Relaxed point defects in VTiLiO4 (P4322)

Each is one defect in a periodic cell, named by the atoms that it adds and removes. Nearby atoms may have rearranged, and its site needn't be the most stable one. Unless it was free, the lattice is the bulk crystal's, which may come from another functional.

One Ti vacancy (Li16O64Ti15V16), relaxed in r2SCAN+U:
111
Lattice="5.9375 5.9375 -8.3036 5.9375 -5.9375 -8.3036 -5.9375 -5.9375 -8.3036" pbc="T T T"
Li 4.441 -4.459 -21.8
Ti 3.02 -7.469 -20.783
O 4.438 -6.09 -20.661
Li 7.419 -4.423 -19.742
O 3.149 -7.457 -18.754
V 4.467 -5.909 -18.674
Ti 4.483 -2.926 -18.698
O 3.089 -4.369 -18.555
O 5.768 -4.407 -18.598
Li 1.493 -1.504 -17.67
Li 1.493 -7.422 -17.65
Li 7.404 -1.453 -17.649
O 4.38 -5.8 -16.685
O 4.441 -3.119 -16.713
V 0.127 -10.534 -16.609
V -0.001 -4.465 -16.596
Ti 2.983 -4.477 -16.621
V 5.94 -4.464 -16.59
O 1.263 -8.985 -16.496
O 1.498 -5.759 -16.518
O 1.526 -3.077 -16.494
O 7.474 -3.079 -16.492
O 1.257 0.061 -16.482
Li 4.462 -1.517 -15.553
Ti 1.451 -8.859 -14.703
O 0.162 -10.387 -14.625
O 0.117 -4.355 -14.61
O 2.797 -4.404 -14.649
O 6.061 -4.378 -14.611
Ti 7.385 -2.962 -14.567
Ti 1.404 -2.927 -14.583
V 1.465 -5.912 -14.511
V 7.437 -0.007 -14.475
V 1.614 0.124 -14.492
O 2.716 1.435 -14.485
O 2.829 -7.498 -14.442
O 0.15 -7.414 -14.444
O 8.807 -1.556 -14.402
O 2.823 -1.452 -14.425
O 6.112 -1.492 -14.447
O 0.2 -1.445 -14.427
Li -1.507 -4.43 -13.469
Li 4.424 -4.449 -13.488
Li 4.451 1.476 -13.484
O 1.513 -2.799 -12.58
O 7.442 -2.815 -12.567
O 1.48 -8.717 -12.55
Ti 2.923 -7.429 -12.478
O 1.565 -6.051 -12.543
O 1.566 -0.126 -12.547
O 7.503 -0.146 -12.517
V 0.006 -7.405 -12.45
O -1.513 -6.106 -12.377
O 4.433 -6.108 -12.388
Ti 2.968 -1.493 -12.438
V 5.95 -1.461 -12.434
V -0.003 -1.447 -12.436
O 4.44 -0.172 -12.366
O -1.547 -8.782 -12.327
O -1.523 -2.826 -12.326
O 4.409 -2.839 -12.318
Li 1.48 -4.434 -11.421
Li 7.423 -4.444 -11.429
Li 7.438 1.488 -11.43
O -2.806 -7.403 -10.48
O -0.186 -7.402 -10.485
O 3.125 -7.432 -10.498
O -0.108 -1.536 -10.466
O 3.134 -1.503 -10.48
V 4.454 -5.938 -10.4
V -1.604 -5.816 -10.392
O -2.718 -4.531 -10.445
O 5.812 -1.538 -10.442
V 4.471 0.012 -10.366
Ti 4.49 2.971 -10.413
O -0.159 -4.463 -10.276
O 5.797 -4.453 -10.277
O 3.096 -4.396 -10.266
Ti 4.526 -2.952 -10.34
O 3.088 1.547 -10.263
O 5.776 1.504 -10.302
Ti -1.428 -2.911 -10.237
Li 1.49 -1.5 -9.325
O -1.27 -5.905 -8.437
O 4.419 -5.785 -8.4
O 4.432 -3.164 -8.415
O -1.272 -3.059 -8.418
O 4.38 0.131 -8.383
O 4.439 2.812 -8.424
V -0.16 -4.59 -8.292
Ti 2.951 -4.496 -8.345
Ti 2.972 1.456 -8.331
O 1.501 -5.765 -8.187
O 1.507 -3.142 -8.193
O 1.495 0.169 -8.229
Li -1.469 -1.51 -7.263
Li 4.457 -1.517 -7.284
Li 4.483 4.457 -7.269
O 0.11 -4.408 -6.344
O 2.808 -4.427 -6.335
Ti 1.429 -2.997 -6.28
O 2.801 1.499 -6.349
O 0.166 -1.498 -6.153
V 1.461 0.001 -6.216
O 2.837 -1.546 -6.124
O 1.491 -2.813 -4.281
V -0.013 -1.465 -4.151
Ti 2.955 -1.465 -4.212
O 1.55 -0.131 -4.236
O -1.549 -2.852 -4.038
O -0.133 -1.551 -2.172
